Relaxed structures: Pm-3m LaZn(100) on Amm2 BaTiO3(100)

5 cells of LaZn(100) on 4 of BaTiO3(100), with [02-1] along [011]; the film is strained by −3.8% and −4.0% in the plane and +5.5% along its normal. The learned potential PET-MAD placed the film on the substrate, for up to three pairs of terminations. DFT then relaxed up to 6 Å on each side of the interface, with the rest of the substrate held and the rest of the film rigid, and the same atoms of each slab alone.

The interface (20 Ba, 20 La, 60 O, 20 Ti and 20 Zn atoms), relaxed in r2SCAN+rVV10:
140
Lattice="8.0268 0 0 0.0211 8.0268 0 0 0 48" pbc="T T F"
O 2.067 2.065 7.229
O 6.081 2.065 7.229
O 2.078 6.078 7.229
O 6.091 6.078 7.229
Ba 0.015 4.011 7.277
Ba 4.028 4.011 7.277
Ba 0.026 8.024 7.277
Ba 4.039 8.024 7.277
O 2.048 0.068 9.136
O 6.061 0.068 9.136
O 0.071 2.046 9.136
Ti 1.984 1.973 9.121
O 4.084 2.046 9.136
Ti 5.997 1.973 9.121
O 2.058 4.082 9.136
O 6.072 4.082 9.136
Ti 1.995 5.986 9.121
Ti 6.008 5.986 9.121
O 0.081 6.06 9.136
O 4.095 6.06 9.136
Ba 0.006 0.003 11.172
Ba 4.019 0.003 11.172
O 2.067 2.062 11.164
O 6.08 2.062 11.164
Ba 0.017 4.017 11.172
Ba 4.03 4.017 11.172
O 2.077 6.075 11.164
O 6.09 6.075 11.164
O 2.055 0.081 13.134
O 6.069 0.081 13.134
Ti 1.97 1.965 13.134
Ti 5.984 1.965 13.134
O 0.087 2.055 13.134
O 4.1 2.055 13.134
O 2.066 4.095 13.134
O 6.08 4.095 13.134
Ti 1.981 5.979 13.134
Ti 5.994 5.979 13.134
O 0.097 6.069 13.134
O 4.111 6.069 13.134
Ba 0.005 0.005 15.12
Ba 4.019 0.005 15.12
O 2.067 2.062 15.12
O 6.08 2.062 15.12
Ba 0.016 4.019 15.12
Ba 4.029 4.019 15.12
O 2.078 6.075 15.12
O 6.091 6.075 15.12
O 2.055 0.081 17.106
O 6.069 0.081 17.106
Ti 1.97 1.965 17.106
Ti 5.984 1.965 17.106
O 0.087 2.055 17.106
O 4.1 2.055 17.106
O 2.066 4.095 17.106
O 6.08 4.095 17.106
Ti 1.981 5.979 17.106
Ti 5.994 5.979 17.106
O 0.097 6.069 17.106
O 4.111 6.069 17.106
Ba 0.005 0.005 19.091
Ba 4.019 0.005 19.091
O 2.067 2.062 19.091
O 6.08 2.062 19.091
Ba 0.016 4.019 19.091
Ba 4.029 4.019 19.091
O 2.078 6.075 19.091
O 6.091 6.075 19.091
Ti 2.036 2.028 21.023
Ti 6.045 2.025 21.032
Ti 2.05 6.045 21.032
Ti 6.059 6.042 21.031
O 2.045 0.041 21.108
O 6.057 0.043 21.108
O 0.053 2.04 21.114
O 4.062 2.04 21.109
O 2.054 4.052 21.113
O 6.067 4.054 21.113
O 0.06 6.054 21.112
O 4.071 6.054 21.108
Ba 0.036 0.029 22.994
Ba 4.044 0.028 23.001
Ba 0.045 4.044 22.979
Ba 4.058 4.044 22.993
O 2.064 2.026 23.143
O 6.056 2.03 23.144
O 2.069 6.066 23.147
O 6.066 6.068 23.132
Ti 2.046 2.043 25.018
Ti 6.058 2.021 25.034
Ti 2.063 6.042 25.036
Ti 6.067 6.054 25.014
O 0.05 2.011 25.214
O 2.072 4.039 25.191
O 6.041 4.05 25.186
O 0.054 6.066 25.205
O 2.057 0.036 25.296
O 6.049 0.024 25.276
O 4.054 2.016 25.291
O 4.071 6.059 25.265
La 8.006 4.058 26.719
La 0.05 0.016 26.818
La 4.085 4.044 26.811
La 4.063 0.018 26.861
Zn 2.021 5.845 28.324
Zn 6.264 2.09 28.405
Zn 6.202 5.931 28.712
La 1.617 2.949 29.311
Zn 1.91 7.945 29.514
Zn 4.335 1.15 29.706
La 7.073 0.244 31.026
La 5.653 3.59 31.126
La 3.967 6.358 31.11
La 0.551 5.196 31.163
La 2.336 1.736 31.865
Zn 4.718 0.999 33.248
Zn 7.933 2.604 33.248
Zn 3.121 4.209 33.248
Zn 6.336 5.815 33.248
Zn 1.524 7.42 33.248
La 7.124 0.196 35.22
La 2.312 1.801 35.22
La 5.527 3.407 35.22
La 0.715 5.012 35.22
La 3.93 6.617 35.22
Zn 4.725 1 37.183
Zn 7.94 2.605 37.183
Zn 3.128 4.21 37.183
Zn 6.343 5.816 37.183
Zn 1.532 7.421 37.183
La 7.127 0.188 39.131
La 2.315 1.794 39.131
La 5.53 3.399 39.131
La 0.718 5.005 39.131
La 3.933 6.61 39.131
Zn 4.725 0.993 40.934
Zn 7.94 2.599 40.934
Zn 3.128 4.204 40.934
Zn 6.343 5.81 40.934
Zn 1.531 7.415 40.934

The strained slab of Pm-3m LaZn(100) alone (20 La and 20 Zn atoms), relaxed in r2SCAN+rVV10:
40
Lattice="8.0268 0 0 0.0211 8.0268 0 0 0 26.88" pbc="T T F"
La 7.156 0.15 6.877
La 2.335 1.758 6.867
La 5.555 3.353 6.869
La 0.739 4.97 6.868
La 3.958 6.57 6.856
Zn 4.738 0.946 8.576
Zn 7.962 2.563 8.581
Zn 3.148 4.168 8.575
Zn 6.356 5.766 8.576
Zn 1.562 7.373 8.579
La 7.151 0.15 10.548
La 5.553 3.358 10.55
La 2.339 1.757 10.551
La 0.74 4.968 10.55
La 3.958 6.57 10.553
Zn 4.745 0.953 12.467
Zn 7.96 2.558 12.467
Zn 3.148 4.163 12.467
Zn 6.363 5.769 12.467
Zn 1.551 7.374 12.467
La 7.151 0.15 14.438
La 2.339 1.755 14.438
La 5.554 3.361 14.438
La 0.742 4.966 14.438
La 3.957 6.571 14.438
Zn 4.752 0.954 16.402
Zn 7.967 2.559 16.402
Zn 3.155 4.164 16.402
Zn 6.37 5.77 16.402
Zn 1.558 7.375 16.402
La 7.153 0.142 18.349
La 2.342 1.748 18.349
La 5.557 3.353 18.349
La 0.745 4.959 18.349
La 3.96 6.564 18.349
Zn 4.751 0.948 20.152
Zn 7.966 2.553 20.152
Zn 3.154 4.158 20.152
Zn 6.369 5.764 20.152
Zn 1.558 7.369 20.152
